Relaxed surfaces of MnPd2 (Pnma)

Miller indices refer to the conventional cell with roughly a = 5.5 Å, b = 4.0 Å, c = 8.2 Å. A slab's termination, or an adsorbate's site, needn't be the most stable one. Unless it was free, the lattice is the bulk crystal's, which may come from another functional.

A (010) slab with H added as an adsorbate (1 H, 8 Mn and 16 Pd atoms), relaxed in RPBE with the first 12 atoms held:
25
Lattice="5.5528 0 0 0 8.2762 0 0 0 20.3545" pbc="T T F"
Pd 5.207 1.823 5.892
Pd 2.431 2.316 5.892
Pd 4.653 4.663 5.904
Mn 1.874 4.936 5.919
Mn 4.65 7.478 5.919
Pd 1.877 7.751 5.904
Pd 3.257 6.134 7.845
Pd 0.48 6.28 7.845
Pd 3.592 0.671 7.914
Pd 0.815 3.467 7.914
Mn 0.843 0.769 7.962
Mn 3.62 3.369 7.962
Mn 1.946 4.891 9.855
Mn 4.707 7.516 9.858
Pd 5.079 2.009 10.018
Pd 2.298 2.128 10.012
Pd 4.727 4.829 9.953
Pd 1.936 7.585 9.964
Pd 3.696 0.473 11.935
Mn 0.902 0.824 11.943
Mn 3.69 3.299 11.943
Pd 0.912 3.678 11.953
Pd 3.014 5.899 12.037
Pd 0.203 6.515 12.052
H 1.466 5.27 12.699

A (010) slab with H added as an adsorbate (1 H, 8 Mn and 16 Pd atoms, net moment 0.1 μB), relaxed in RPBE with the first 12 atoms held:
25
Lattice="5.5528 0 0 0 8.2762 0 0 0 20.3545" pbc="T T F"
Pd 5.207 1.823 5.892
Pd 2.431 2.316 5.892
Pd 4.653 4.663 5.904
Mn 1.874 4.936 5.919
Mn 4.65 7.478 5.919
Pd 1.877 7.751 5.904
Pd 3.257 6.134 7.845
Pd 0.48 6.28 7.845
Pd 3.592 0.671 7.914
Pd 0.815 3.467 7.914
Mn 0.843 0.769 7.962
Mn 3.62 3.369 7.962
Mn 1.931 4.903 9.867
Mn 4.723 7.516 9.862
Pd 1.962 7.583 9.947
Pd 5.072 2.017 10.024
Pd 2.292 2.129 9.999
Pd 4.722 4.818 9.954
Pd 3.684 0.466 11.927
Mn 0.906 0.808 11.934
Mn 3.678 3.286 11.947
Pd 0.924 3.653 11.966
Pd 0.258 6.505 11.98
Pd 3.028 5.903 12.053
H 2.241 4.519 12.831

A (010) slab (8 Mn and 16 Pd atoms), relaxed in RPBE with the first 12 atoms held:
24
Lattice="5.5528 0 0 0 8.2762 0 0 0 20.3545" pbc="T T F"
Pd 5.207 1.823 5.892
Pd 2.431 2.316 5.892
Pd 4.653 4.663 5.904
Mn 1.874 4.936 5.919
Mn 4.65 7.478 5.919
Pd 1.877 7.751 5.904
Pd 3.257 6.134 7.845
Pd 0.48 6.28 7.845
Pd 3.592 0.671 7.914
Pd 0.815 3.467 7.914
Mn 0.843 0.769 7.962
Mn 3.62 3.369 7.962
Pd 4.738 4.809 9.942
Mn 1.935 4.909 9.894
Mn 4.711 7.504 9.895
Pd 1.962 7.604 9.942
Pd 5.065 1.992 10.005
Pd 2.288 2.145 10.005
Pd 3.666 0.523 11.95
Mn 0.895 0.809 11.937
Mn 3.672 3.327 11.936
Pd 0.89 3.614 11.949
Pd 3.139 5.953 11.964
Pd 0.363 6.46 11.964
